Relaxed point defects in In4Se3 (Pnnm)

Each is one defect in a periodic cell, named by the atoms that it adds and removes. Nearby atoms may have rearranged, and its site needn't be the most stable one. Unless it was free, the lattice is the bulk crystal's, which may come from another functional.

One In vacancy (In47Se36, charge -1), relaxed in r2SCAN+rVV10:
83
Lattice="0 0 12.2961 12.3687 0 0 0 15.3017 0" pbc="T T T"
In 1.745 0.527 -0.001
In 0.359 2.937 0
In 11.113 8.774 0.009
In 1.987 10.844 0
In 12.072 12.453 -0.001
In 10.601 14.806 -0.001
In 7.478 1.151 2.048
Se 10.428 1.166 2.048
In 4.166 3.228 2.049
Se 1.704 4.173 2.047
In 6.462 4.825 2.014
Se 10.524 6.191 2.039
In 7.987 7.141 2.043
In 4.383 8.102 1.982
Se 1.861 9.086 2.03
In 5.852 10.469 2.049
Se 10.647 11.168 2.046
In 8.153 12.069 2.041
Se 1.942 14.142 2.04
In 4.887 14.167 2.049
In 1.312 6.499 4.028
In 1.761 0.491 4.102
Se 4.309 1.462 4.093
In 0.342 2.871 4.058
Se 7.901 3.512 4.09
In 10.389 4.426 4.09
Se 4.262 6.497 4.099
Se 8.123 8.809 4.092
In 11.083 8.791 4.092
In 1.99 10.827 4.062
Se 4.46 11.8 4.093
In 12.076 12.444 4.089
Se 8.053 13.828 4.091
In 10.595 14.795 4.094
In 7.481 1.156 6.138
Se 10.417 1.152 6.145
In 4.187 3.211 6.145
Se 1.715 4.136 6.143
In 6.49 4.793 6.143
Se 10.501 6.184 6.141
In 7.966 7.141 6.144
In 4.395 8.156 6.148
Se 1.864 9.117 6.149
In 5.866 10.506 6.146
In 8.174 12.083 6.143
Se 1.948 14.124 6.148
Se 10.658 11.174 6.153
In 4.898 14.173 6.158
In 1.757 0.491 8.191
Se 4.303 1.457 8.196
In 0.34 2.873 8.238
Se 7.898 3.507 8.2
In 10.385 4.424 8.194
Se 4.259 6.501 8.204
Se 8.125 8.811 8.186
In 11.084 8.796 8.208
In 1.997 10.84 8.226
Se 4.472 11.798 8.203
In 12.078 12.453 8.201
Se 8.053 13.829 8.196
In 10.593 14.8 8.198
In 1.306 6.503 8.26
In 7.476 1.148 10.232
Se 10.427 1.166 10.243
In 4.164 3.228 10.24
Se 1.707 4.18 10.239
Se 10.523 6.188 10.243
In 7.987 7.14 10.238
In 8.156 12.071 10.248
In 6.458 4.827 10.273
In 4.38 8.107 10.312
Se 1.859 9.095 10.264
In 5.858 10.467 10.252
Se 10.65 11.177 10.252
Se 1.94 14.142 10.256
In 4.886 14.165 10.257
Se 4.305 1.476 12.293
Se 7.9 3.51 12.292
In 10.387 4.436 12.291
Se 4.284 6.411 12.295
Se 8.133 8.81 12.285
Se 4.461 11.8 12.293
Se 8.057 13.836 12.294

One In vacancy (In47Se36, charge -3), relaxed in r2SCAN+rVV10:
83
Lattice="0 0 12.2961 12.3687 0 0 0 15.3017 0" pbc="T T T"
In 1.328 0.952 0.017
In 10.846 4.029 0.011
In 1.208 6.267 0
Se 4.223 6.511 0.011
In 11.073 8.775 0.005
In 1.956 10.904 0.001
Se 4.453 11.802 0
Se 8.17 13.942 0.001
In 10.792 15.048 0.005
In 7.339 1.177 1.937
Se 1.676 4.092 2.034
In 6.513 4.78 1.974
In 7.99 7.135 2.037
In 4.387 8.196 2.038
Se 10.657 11.235 2.026
In 8.179 12.165 2.017
Se 1.908 14.156 2.039
In 4.752 14.226 1.983
Se 10.3 1.27 2.107
In 4.155 3.279 2.063
Se 10.519 6.279 2.067
Se 1.854 9.151 2.056
In 5.895 10.538 2.062
In 0.258 2.834 4.023
In 1.345 6.363 4.01
In 11.125 8.701 4.041
In 1.734 0.478 4.068
Se 4.272 1.492 4.105
Se 7.903 3.56 4.105
In 10.39 4.525 4.075
Se 4.269 6.533 4.099
Se 8.088 8.849 4.068
In 1.974 10.913 4.097
Se 4.469 11.833 4.101
In 12.04 12.492 4.09
Se 8.012 13.857 4.108
In 10.547 14.84 4.082
In 7.476 1.214 6.131
In 4.165 3.257 6.146
Se 1.679 4.123 6.133
In 6.482 4.838 6.129
Se 10.463 6.26 6.143
In 7.921 7.216 6.143
In 4.367 8.2 6.148
Se 1.85 9.156 6.145
Se 10.394 1.182 6.152
In 5.86 10.538 6.157
Se 10.648 11.208 6.155
In 8.181 12.096 6.152
Se 1.911 14.158 6.154
In 4.874 14.226 6.172
In 1.729 0.498 8.221
Se 4.265 1.507 8.194
Se 7.888 3.569 8.18
In 10.376 4.532 8.223
In 1.343 6.372 8.249
Se 4.266 6.534 8.203
Se 8.103 8.848 8.209
In 1.969 10.89 8.204
Se 4.459 11.82 8.203
In 12.051 12.492 8.219
Se 8.002 13.863 8.196
In 10.545 14.829 8.216
In 0.247 2.847 8.263
In 11.143 8.694 8.263
Se 10.33 1.27 10.189
In 4.142 3.289 10.242
Se 1.67 4.127 10.237
Se 10.504 6.265 10.24
In 7.984 7.141 10.248
In 5.889 10.535 10.249
In 7.371 1.187 10.297
In 6.501 4.79 10.303
In 4.391 8.188 10.267
Se 1.855 9.135 10.256
Se 10.653 11.234 10.284
In 8.173 12.164 10.283
Se 1.876 14.172 10.251
In 4.729 14.238 10.345
Se 4.14 1.538 12.293
Se 7.913 3.513 12.281
Se 8.101 8.832 12.291
In 12.092 12.59 12.293

One In vacancy (In47Se36, charge -2, atomic moments summing to 0.6 μB), relaxed in r2SCAN+rVV10:
83
Lattice="0 0 12.2961 12.3687 0 0 0 15.3017 0" pbc="T T T"
In 10.815 4.059 0.005
In 1.215 6.228 0.024
Se 4.221 6.498 0.017
In 11.068 8.734 0.006
In 1.953 10.876 0.001
Se 4.43 11.823 0.003
Se 8.081 13.899 0.002
In 10.663 14.903 0.002
In 1.61 0.971 0.056
Se 1.628 3.86 1.91
In 7.431 1.225 1.983
In 6.51 4.817 1.979
In 7.984 7.166 2.039
In 4.381 8.192 2.038
Se 10.644 11.199 2.04
In 8.17 12.133 2.035
Se 1.877 14.306 1.994
In 4.8 14.257 1.998
Se 10.404 1.237 2.056
In 4.171 3.291 2.095
Se 10.503 6.287 2.072
Se 1.848 9.154 2.063
In 5.865 10.546 2.061
In 1.334 6.321 3.926
In 1.741 0.507 4.135
Se 4.286 1.487 4.123
In 0.237 2.832 4.055
Se 7.895 3.557 4.095
In 10.372 4.523 4.07
Se 4.253 6.528 4.095
In 11.104 8.685 4.05
Se 8.088 8.86 4.081
In 1.971 10.922 4.096
Se 4.453 11.863 4.092
In 12.017 12.479 4.092
Se 8.022 13.867 4.095
In 10.561 14.845 4.085
In 7.471 1.207 6.141
In 4.167 3.269 6.147
Se 1.683 4.158 6.112
In 6.476 4.85 6.133
Se 10.472 6.248 6.141
In 7.932 7.214 6.142
In 4.34 8.212 6.137
Se 1.823 9.157 6.134
Se 10.637 11.203 6.148
Se 10.391 1.187 6.154
In 5.849 10.549 6.158
In 8.167 12.124 6.154
Se 1.926 14.142 6.176
In 4.886 14.223 6.184
In 1.734 0.538 8.193
Se 4.273 1.52 8.19
In 0.242 2.871 8.22
Se 7.885 3.563 8.188
In 10.361 4.533 8.223
Se 4.265 6.54 8.189
Se 8.098 8.859 8.192
In 1.946 10.876 8.21
Se 4.426 11.824 8.219
In 12.013 12.468 8.203
Se 8.016 13.873 8.21
In 10.562 14.838 8.222
In 1.343 6.368 8.27
In 11.129 8.678 8.263
Se 10.426 1.241 10.244
In 4.148 3.333 10.206
Se 10.501 6.275 10.231
In 7.985 7.17 10.244
In 7.436 1.215 10.302
Se 1.644 4.056 10.269
In 6.509 4.82 10.291
In 4.385 8.175 10.269
Se 1.844 9.118 10.259
In 5.857 10.536 10.256
Se 10.631 11.2 10.269
In 8.156 12.134 10.265
In 4.761 14.249 10.319
Se 1.84 14.335 10.333
Se 4.273 1.574 12.277
Se 7.893 3.536 12.284
Se 8.1 8.85 12.289
In 12.06 12.514 12.287

One Se vacancy (In48Se35, charge +2), relaxed in r2SCAN+rVV10:
83
Lattice="0 0 12.2961 12.3687 0 0 0 15.3017 0" pbc="T T T"
In 0.317 2.85 0.005
Se 7.906 3.529 -0.001
In 10.396 4.445 -0.001
Se 4.299 6.453 0.008
In 1.187 10.284 0.004
In 12.056 12.633 0.025
Se 8.001 13.897 0.006
In 10.52 14.918 0.001
Se 10.566 6.232 2.032
In 4.456 8.105 2.039
Se 10.617 11.225 2.05
In 8.165 12.173 2.036
Se 1.958 14.074 1.989
In 7.494 1.243 2.077
Se 10.402 1.228 2.069
In 4.172 3.222 2.063
Se 1.699 4.136 2.066
In 6.48 4.788 2.068
In 8.026 7.082 2.072
In 4.96 14.307 2.08
Se 1.929 8.989 2.17
In 6.159 10.276 2.424
Se 4.275 1.385 4.046
Se 4.505 11.81 4.044
In 1.713 0.419 4.062
In 0.287 2.809 4.105
Se 7.933 3.543 4.108
In 10.421 4.502 4.128
Se 4.287 6.472 4.127
In 11.179 8.811 4.116
Se 8.12 8.862 4.052
In 2.011 10.908 4.091
In 12.056 12.471 4.092
Se 8.03 13.873 4.107
In 10.581 14.825 4.096
In 1.335 6.436 4.156
In 7.49 1.176 6.139
Se 10.424 1.186 6.144
In 4.212 3.104 6.147
In 6.456 4.778 6.144
Se 10.416 6.295 6.145
In 7.847 7.19 6.138
Se 1.878 9.164 6.146
In 5.826 10.566 6.148
In 8.176 12.1 6.149
Se 1.934 14.087 6.144
Se 1.744 4.03 6.15
In 4.4 8.172 6.153
Se 10.663 11.193 6.154
In 4.894 14.196 6.158
In 1.32 6.458 8.143
In 1.718 0.417 8.223
Se 4.286 1.381 8.248
In 0.294 2.81 8.203
Se 7.933 3.544 8.186
In 10.42 4.494 8.167
Se 4.275 6.484 8.189
In 11.141 8.839 8.199
Se 8.092 8.854 8.236
In 2.007 10.896 8.21
Se 4.5 11.801 8.248
In 12.06 12.47 8.207
Se 8.033 13.885 8.183
In 10.587 14.826 8.193
In 6.165 10.282 9.88
Se 1.934 8.987 10.139
In 7.498 1.23 10.202
Se 10.406 1.225 10.224
In 4.167 3.218 10.232
Se 1.699 4.139 10.224
In 6.474 4.783 10.221
In 8.019 7.074 10.222
In 4.949 14.297 10.242
Se 10.562 6.232 10.257
In 4.462 8.113 10.276
Se 10.614 11.245 10.265
In 8.158 12.189 10.261
Se 1.953 14.073 10.298
In 1.784 0.498 12.29
Se 4.31 1.501 12.295
In 1.314 6.466 12.294
Se 8.177 8.761 12.289
In 10.884 8.935 12.278

One Se vacancy (In48Se35, charge -2), relaxed in r2SCAN+rVV10:
83
Lattice="0 0 12.2961 12.3687 0 0 0 15.3017 0" pbc="T T T"
Se 4.188 6.465 0.02
Se 8.097 8.795 0.033
In 11.018 8.786 0.011
In 1.988 10.822 0.006
In 2.248 0.763 0.252
In 4.109 2.618 1.657
In 7.49 1.264 1.926
In 6.238 4.659 1.881
Se 10.419 1.192 2.026
In 7.819 7.034 2.04
Se 10.67 11.199 2.04
In 8.178 12.098 2.043
In 4.749 14.189 1.986
Se 1.835 4.162 2.066
Se 10.411 6.206 2.059
In 4.385 8.151 2.051
Se 1.852 9.113 2.079
In 5.89 10.489 2.052
Se 1.784 14.091 2.101
In 0.365 2.87 4.014
Se 7.855 3.486 4.032
In 12.102 12.52 4.03
In 10.365 4.391 4.063
In 1.33 6.464 4.081
Se 4.247 6.503 4.121
Se 8.056 8.777 4.07
In 11.032 8.79 4.065
In 2.001 10.891 4.127
Se 4.48 11.841 4.065
Se 8.025 13.889 4.063
In 10.57 14.836 4.1
In 1.765 0.461 4.166
Se 4.338 1.316 4.165
Se 1.739 4.094 6.122
In 6.463 4.787 6.099
Se 10.481 6.175 6.102
In 7.948 7.136 6.141
In 5.894 10.532 6.126
Se 10.661 11.243 6.14
In 8.168 12.161 6.146
In 7.514 1.227 6.166
Se 10.434 1.184 6.162
In 4.21 3.127 6.155
In 4.398 8.186 6.163
Se 1.866 9.134 6.175
In 4.941 14.298 6.156
Se 1.905 14.133 6.251
Se 4.364 1.423 8.208
In 0.362 2.897 8.241
Se 7.92 3.525 8.166
In 10.403 4.443 8.176
In 1.291 6.511 8.205
Se 4.252 6.47 8.175
Se 8.103 8.831 8.156
In 11.042 8.813 8.181
In 2.009 10.885 8.231
Se 4.489 11.817 8.24
In 12.072 12.479 8.175
Se 8.059 13.866 8.236
In 10.601 14.837 8.232
In 1.825 0.53 8.297
In 6.238 4.802 10.108
Se 1.767 4.242 10.197
Se 10.478 6.231 10.2
In 7.882 7.111 10.243
In 4.436 8.107 10.249
Se 1.886 9.087 10.242
In 5.903 10.465 10.231
Se 10.677 11.163 10.246
Se 10.417 1.209 10.265
In 7.448 1.292 10.271
In 8.198 12.067 10.253
In 4.927 14.154 10.283
Se 2.043 14.323 10.468
In 4.151 2.859 10.661
Se 7.939 3.585 12.222
In 0.397 2.89 12.265
In 10.433 4.47 12.272
In 1.224 6.437 12.275
Se 4.473 11.74 12.286
In 12.129 12.504 12.283
Se 8.085 13.828 12.284
In 10.621 14.821 12.286

One Se vacancy (In48Se35, charge -4), relaxed in r2SCAN+rVV10:
83
Lattice="0 0 12.2961 12.3687 0 0 0 15.3017 0" pbc="T T T"
Se 7.965 3.618 0
Se 4.2 6.448 0.012
In 1.967 10.823 0.024
Se 8.057 13.843 0.001
In 10.603 14.852 0.004
In 4.172 2.71 1.582
In 4.69 14.274 1.849
In 7.456 1.368 1.966
Se 10.484 6.225 2.05
In 7.88 7.11 2.02
In 4.449 8.122 2.049
Se 10.675 11.212 2.023
In 8.177 12.092 2.042
Se 10.394 1.201 2.052
Se 1.799 4.175 2.076
In 6.224 4.773 2.074
Se 1.885 9.06 2.059
In 5.878 10.509 2.069
Se 1.707 14.071 2.089
In 0.37 2.893 4.039
In 1.29 6.466 4.027
Se 4.442 11.824 4.047
In 12.159 12.552 3.993
In 1.771 0.49 4.088
Se 4.329 1.359 4.147
Se 7.945 3.535 4.107
In 10.425 4.473 4.096
Se 4.237 6.498 4.134
Se 8.108 8.848 4.095
In 11.046 8.847 4.074
In 1.978 10.812 4.147
Se 8.001 13.855 4.075
In 10.539 14.809 4.106
In 6.475 4.798 6.14
In 7.927 7.185 6.142
In 5.826 10.579 6.127
Se 10.645 11.223 6.11
In 8.161 12.11 6.147
Se 1.89 14.118 6.135
In 4.973 14.347 6.119
Se 10.426 1.181 6.162
In 7.536 1.277 6.171
In 4.224 3.108 6.162
Se 1.76 4.104 6.151
Se 10.476 6.228 6.153
In 4.42 8.18 6.171
Se 1.86 9.049 6.2
In 1.772 0.457 8.208
Se 4.329 1.336 8.157
Se 7.926 3.544 8.196
In 10.428 4.446 8.198
In 1.309 6.486 8.232
Se 4.262 6.481 8.204
Se 8.082 8.836 8.198
In 11.022 8.856 8.202
In 1.992 10.855 8.207
Se 4.458 11.813 8.219
In 12.101 12.498 8.178
Se 8.024 13.86 8.216
In 10.56 14.807 8.207
In 0.389 2.882 8.26
Se 10.383 1.195 10.244
Se 1.818 4.18 10.207
In 6.225 4.758 10.242
Se 10.468 6.205 10.229
In 5.878 10.505 10.204
Se 10.674 11.22 10.248
Se 1.758 14.031 10.198
In 7.445 1.356 10.332
In 7.878 7.092 10.278
In 4.437 8.129 10.274
Se 1.881 9.096 10.254
In 8.175 12.1 10.255
In 4.722 14.32 10.476
In 4.145 2.712 10.695
In 2.545 0.544 12.277
In 0.526 2.691 12.288
In 10.539 4.374 12.29
In 1.201 6.372 12.29
In 11.048 8.821 12.293
Se 8.162 8.866 12.286
Se 4.453 11.741 12.29
In 12.144 12.561 12.264

One Se vacancy (In48Se35, charge -1, atomic moments summing to 0.6 μB), relaxed in r2SCAN+rVV10:
83
Lattice="0 0 12.2961 12.3687 0 0 0 15.3017 0" pbc="T T T"
In 0.347 2.88 0.019
Se 4.204 6.484 0.01
Se 8.093 8.791 0.023
In 11.033 8.797 0.018
In 1.989 10.824 0.007
Se 4.473 11.738 0
In 2.17 0.738 0.175
In 4.106 2.739 1.591
In 7.477 1.238 1.939
In 6.272 4.692 1.908
Se 10.412 1.187 2.025
In 8.182 12.091 2.045
In 4.797 14.153 2.02
Se 1.805 4.151 2.072
Se 10.428 6.209 2.067
In 7.845 7.056 2.051
In 4.388 8.145 2.061
Se 1.855 9.105 2.076
In 5.893 10.481 2.059
Se 10.669 11.187 2.05
Se 1.853 14.135 2.064
Se 7.847 3.49 4.035
In 1.779 0.48 4.138
Se 4.327 1.396 4.067
In 0.343 2.864 4.052
In 10.355 4.39 4.069
In 1.325 6.47 4.099
Se 4.25 6.486 4.123
Se 8.068 8.782 4.083
In 11.036 8.79 4.082
In 1.999 10.887 4.108
Se 4.481 11.824 4.076
In 12.08 12.494 4.063
Se 8.034 13.885 4.064
In 10.58 14.835 4.091
In 7.496 1.213 6.136
In 4.195 3.139 6.139
Se 1.721 4.092 6.146
In 6.453 4.792 6.095
Se 10.483 6.156 6.12
In 7.958 7.128 6.143
In 5.89 10.524 6.141
In 8.165 12.155 6.144
Se 10.425 1.181 6.153
In 4.402 8.171 6.161
Se 1.875 9.145 6.167
Se 10.654 11.233 6.15
Se 1.931 14.139 6.209
In 4.92 14.276 6.154
Se 4.338 1.447 8.241
In 0.325 2.856 8.236
Se 7.889 3.514 8.181
In 10.379 4.426 8.192
In 1.304 6.47 8.219
Se 4.267 6.471 8.192
Se 8.12 8.82 8.163
In 11.069 8.804 8.169
In 2.01 10.898 8.222
Se 4.487 11.834 8.232
In 12.066 12.477 8.19
Se 8.047 13.869 8.228
In 10.591 14.834 8.221
In 1.806 0.508 8.267
Se 1.75 4.158 10.229
In 6.354 4.826 10.163
Se 10.49 6.225 10.21
In 7.935 7.142 10.238
In 4.41 8.135 10.245
Se 1.871 9.1 10.236
In 5.896 10.479 10.238
Se 10.675 11.16 10.244
In 8.196 12.07 10.245
Se 10.42 1.197 10.263
In 7.47 1.257 10.277
In 4.918 14.144 10.294
Se 2.013 14.29 10.424
In 4.188 2.989 10.586
Se 7.938 3.575 12.237
In 10.416 4.481 12.288
In 1.249 6.443 12.292
In 12.118 12.491 12.283
Se 8.082 13.819 12.286
In 10.614 14.81 12.289

One Se vacancy (In48Se35, charge -3, atomic moments summing to 0.6 μB), relaxed in r2SCAN+rVV10:
83
Lattice="0 0 12.2961 12.3687 0 0 0 15.3017 0" pbc="T T T"
Se 4.209 6.458 0.012
Se 8.145 8.849 0.009
In 1.965 10.812 0.019
In 10.597 14.834 0
In 2.427 0.634 0.099
In 4.178 2.695 1.637
In 7.475 1.329 1.945
In 4.702 14.242 1.904
Se 10.399 1.192 2.042
In 6.269 4.756 1.979
In 7.892 7.104 2.029
In 4.42 8.138 2.046
Se 10.663 11.201 2.035
In 8.17 12.094 2.043
Se 1.823 4.133 2.061
Se 10.476 6.221 2.055
Se 1.869 9.075 2.071
In 5.874 10.506 2.064
Se 1.72 14.064 2.093
In 0.361 2.872 4.026
In 12.136 12.538 4.002
In 1.754 0.464 4.117
Se 4.32 1.333 4.143
Se 7.9 3.519 4.07
In 10.396 4.435 4.076
In 1.329 6.452 4.051
Se 4.262 6.498 4.123
Se 8.088 8.824 4.091
In 11.041 8.836 4.078
In 1.985 10.839 4.144
Se 4.454 11.831 4.06
Se 8.006 13.863 4.076
In 10.542 14.815 4.106
Se 1.752 4.095 6.127
In 6.465 4.799 6.131
Se 10.484 6.201 6.127
In 7.946 7.163 6.144
In 5.843 10.565 6.131
Se 10.654 11.232 6.126
In 4.959 14.325 6.134
Se 10.42 1.18 6.162
In 7.524 1.267 6.172
In 4.218 3.111 6.154
In 4.416 8.175 6.17
Se 1.866 9.076 6.194
In 8.164 12.121 6.15
Se 1.893 14.116 6.181
In 1.786 0.489 8.231
Se 4.336 1.372 8.185
In 0.374 2.892 8.243
Se 7.924 3.54 8.186
In 10.417 4.449 8.189
In 1.3 6.497 8.221
Se 4.265 6.467 8.191
Se 8.095 8.833 8.181
In 11.031 8.845 8.188
In 2.005 10.869 8.217
Se 4.473 11.828 8.232
In 12.091 12.495 8.174
Se 8.028 13.858 8.227
In 10.563 14.817 8.217
Se 1.8 4.198 10.199
In 6.233 4.787 10.191
Se 10.479 6.22 10.216
Se 1.884 9.087 10.244
In 5.882 10.495 10.212
Se 10.676 11.198 10.243
Se 10.396 1.197 10.253
In 7.449 1.336 10.309
In 7.89 7.107 10.267
In 4.439 8.12 10.256
In 8.184 12.081 10.254
Se 1.846 14.158 10.307
In 4.763 14.277 10.444
In 4.157 2.772 10.68
In 0.464 2.755 12.262
Se 7.964 3.611 12.267
In 10.506 4.421 12.282
In 1.227 6.385 12.277
In 11.047 8.819 12.293
Se 4.451 11.732 12.288
In 12.129 12.534 12.279
Se 8.059 13.832 12.29

One interstitial In atom (In49Se36, charge +1), relaxed in r2SCAN+rVV10:
85
Lattice="0 0 12.2961 12.3687 0 0 0 15.3017 0" pbc="T T T"
In 1.766 0.45 0.047
Se 4.286 1.449 0.041
In 1.324 6.418 0.013
Se 4.239 6.475 0.041
Se 8.186 8.754 0.034
In 12.073 12.551 0.016
Se 8.016 13.906 0.042
In 10.564 14.868 0.038
In 0.261 2.768 0.051
Se 7.756 3.424 0.053
In 10.26 4.202 0.068
In 2.018 10.991 0.1
Se 4.522 11.824 0.056
In 10.962 8.744 0.835
In 7.413 1.103 2.104
Se 10.382 1.199 2.105
In 4.105 3.213 2.071
Se 1.634 4.138 2.068
In 6.397 4.773 2.086
Se 10.425 6.014 2.06
In 7.911 7.078 2.079
In 4.387 8.148 2.085
Se 1.865 9.134 2.07
In 5.887 10.48 2.111
Se 10.641 11.335 2.079
In 8.128 12.145 2.079
Se 1.948 14.11 2.115
In 4.898 14.162 2.121
In 1.779 0.493 4.14
Se 4.285 1.488 4.13
In 0.256 2.805 4.135
Se 7.784 3.458 4.137
In 10.278 4.281 4.124
In 1.236 6.5 4.127
Se 4.186 6.489 4.139
Se 8.131 8.769 4.108
In 11.04 8.775 4.137
Se 4.468 11.759 4.145
In 12.154 12.553 4.129
Se 8.021 13.866 4.143
In 10.557 14.816 4.134
In 1.986 10.833 4.15
In 7.412 1.113 6.17
Se 10.376 1.194 6.162
In 4.115 3.218 6.184
Se 1.643 4.143 6.188
In 6.403 4.788 6.17
Se 10.428 6.034 6.178
In 7.912 7.102 6.161
In 4.392 8.138 6.193
Se 1.868 9.123 6.235
In 5.882 10.478 6.187
Se 10.647 11.319 6.163
In 8.133 12.125 6.193
Se 1.943 14.112 6.17
In 4.894 14.171 6.16
In 11.02 8.725 7.451
In 1.763 0.455 8.232
Se 4.284 1.452 8.216
In 0.259 2.773 8.212
Se 7.771 3.436 8.205
In 10.273 4.235 8.187
Se 4.241 6.466 8.247
Se 8.214 8.761 8.206
In 2.018 10.982 8.203
Se 4.518 11.819 8.226
In 12.069 12.541 8.226
Se 8.011 13.887 8.225
In 10.557 14.855 8.219
In 1.332 6.396 8.257
In 7.412 1.112 10.27
Se 10.372 1.211 10.271
In 4.144 3.19 10.278
Se 1.647 4.063 10.28
In 6.439 4.782 10.265
Se 10.406 5.885 10.282
In 8.004 7.092 10.261
In 4.551 8.108 10.285
In 11.697 8.574 10.302
Se 2.061 9.285 10.307
In 5.898 10.536 10.295
Se 10.675 11.352 10.274
In 8.167 12.164 10.291
Se 1.937 14.102 10.287
In 4.891 14.189 10.289

One interstitial In atom (In49Se36, charge +3), loosely relaxed in r2SCAN+rVV10:
85
Lattice="0 0 12.2961 12.3687 0 0 0 15.3017 0" pbc="T T T"
In 1.817 0.358 -0.001
In 0.157 2.563 0.01
Se 7.855 3.381 -0.001
In 10.319 4.269 0.001
In 1.957 5.652 0.007
Se 4.452 6.447 0.007
In 12.362 7.59 0.011
In 2.016 10.888 -0.001
In 10.523 14.789 -0.001
Se 1.74 3.925 2.022
Se 10.514 6.107 1.982
Se 1.827 9.051 1.988
Se 10.593 11.226 2.02
In 7.436 1.054 2.075
Se 10.396 1.126 2.068
In 4.255 3.049 2.058
In 6.517 4.678 2.076
In 7.965 7.037 2.111
In 4.375 8.109 2.124
In 5.814 10.475 2.077
In 8.078 12.105 2.053
Se 1.939 14.027 2.077
In 4.885 14.093 2.111
In 1.773 0.426 4.086
Se 4.297 1.364 4.14
Se 7.928 3.457 4.124
In 10.383 4.447 4.118
In 1.257 6.362 4.096
Se 4.214 6.375 4.086
Se 8.109 8.773 4.072
In 11.057 8.814 4.099
In 1.948 10.703 4.126
Se 4.404 11.7 4.127
Se 8.039 13.785 4.137
In 10.557 14.732 4.084
In 0.162 2.68 4.249
In 12.175 12.483 4.234
In 7.457 1.102 6.135
Se 10.467 1.124 6.143
In 4.183 3.181 6.147
Se 1.683 4.054 6.146
In 6.503 4.751 6.146
Se 10.505 6.215 6.142
In 7.941 7.128 6.147
In 5.835 10.398 6.146
In 8.151 11.978 6.149
In 4.396 8.02 6.152
Se 1.832 8.937 6.155
Se 10.652 11.107 6.153
Se 1.865 14.035 6.153
In 4.874 14.059 6.163
In 0.166 2.691 8.074
In 12.181 12.486 8.056
In 1.772 0.433 8.208
Se 4.294 1.375 8.16
Se 7.931 3.455 8.17
In 10.383 4.454 8.176
In 1.266 6.364 8.201
Se 4.226 6.375 8.225
Se 8.121 8.777 8.212
In 11.069 8.813 8.201
In 1.952 10.705 8.18
Se 4.409 11.695 8.17
Se 8.037 13.794 8.155
In 10.558 14.734 8.208
In 7.446 1.065 10.203
Se 10.401 1.128 10.223
In 4.254 3.058 10.243
In 6.518 4.684 10.214
In 7.971 7.043 10.179
In 4.379 8.11 10.185
In 5.819 10.476 10.22
In 8.078 12.113 10.237
Se 1.939 14.031 10.219
In 4.889 14.101 10.205
Se 1.74 3.934 10.28
Se 10.516 6.107 10.311
Se 1.828 9.045 10.317
Se 10.594 11.231 10.275
Se 4.34 1.306 12.295
Se 7.891 8.706 12.294
In 10.384 9.506 12.295
Se 4.478 11.777 12.294
In 12.168 12.581 12.29
Se 7.992 13.854 12.295

One interstitial In atom (In49Se36, charge -1), relaxed in r2SCAN+rVV10:
85
Lattice="0 0 12.2961 12.3687 0 0 0 15.3017 0" pbc="T T T"
Se 4.144 1.641 0.013
Se 7.874 3.77 0.007
In 10.376 4.563 0.015
In 1.292 6.495 0.039
Se 4.229 6.479 0.002
In 7.012 0.988 0.064
In 0.189 2.823 0.053
Se 10.317 1.142 2.037
In 7.952 7.243 2.048
Se 1.897 9.139 2.042
Se 10.87 11.084 2.034
Se 1.985 14.146 2.035
In 4.932 14.119 2.025
In 4.136 3.367 2.081
Se 1.611 4.15 2.072
In 6.469 4.908 2.071
Se 10.518 6.316 2.064
In 4.405 8.141 2.052
In 5.966 10.432 2.055
In 8.35 11.844 2.061
In 7.322 0.984 3.077
In 1.768 0.526 4.069
Se 4.258 1.574 4.103
In 0.2 2.812 4.146
Se 7.878 3.736 4.111
In 10.374 4.543 4.096
Se 4.227 6.475 4.104
In 11.183 8.744 4.066
Se 8.182 8.892 4.101
In 2.096 10.889 4.094
Se 4.578 11.791 4.092
In 12.18 12.471 4.072
Se 8.187 13.567 4.098
In 10.632 14.773 4.057
In 1.288 6.475 4.158
Se 10.417 1.127 6.119
In 7.965 7.22 6.148
Se 1.904 9.138 6.14
In 5.966 10.434 6.149
Se 10.888 11.077 6.131
In 8.367 11.816 6.134
Se 1.999 14.174 6.132
In 4.949 14.163 6.136
In 7.482 0.933 6.207
In 4.151 3.307 6.167
Se 1.635 4.117 6.174
In 6.445 4.904 6.168
Se 10.517 6.28 6.159
In 4.411 8.141 6.151
In 1.784 0.527 8.185
Se 4.273 1.569 8.228
Se 7.872 3.721 8.209
In 10.368 4.541 8.223
In 1.283 6.47 8.218
Se 4.219 6.471 8.196
In 11.189 8.74 8.169
Se 8.195 8.897 8.184
In 2.101 10.887 8.189
Se 4.581 11.793 8.189
In 12.188 12.47 8.172
Se 8.187 13.577 8.161
In 10.64 14.768 8.178
In 0.191 2.8 8.26
In 7.342 0.969 9.331
Se 10.326 1.138 10.198
In 4.131 3.37 10.242
In 7.948 7.244 10.238
In 4.407 8.138 10.243
Se 1.9 9.144 10.24
Se 10.868 11.086 10.224
In 8.349 11.843 10.194
Se 1.994 14.15 10.232
In 4.935 14.117 10.239
Se 1.609 4.154 10.269
In 6.466 4.907 10.253
Se 10.514 6.313 10.258
In 5.964 10.432 10.254
In 11.176 8.754 12.249
In 1.684 0.49 12.277
Se 8.178 8.9 12.29
In 2.068 10.903 12.291
Se 4.57 11.779 12.289
In 12.144 12.497 12.271
Se 8.172 13.529 12.275
In 10.562 14.798 12.273
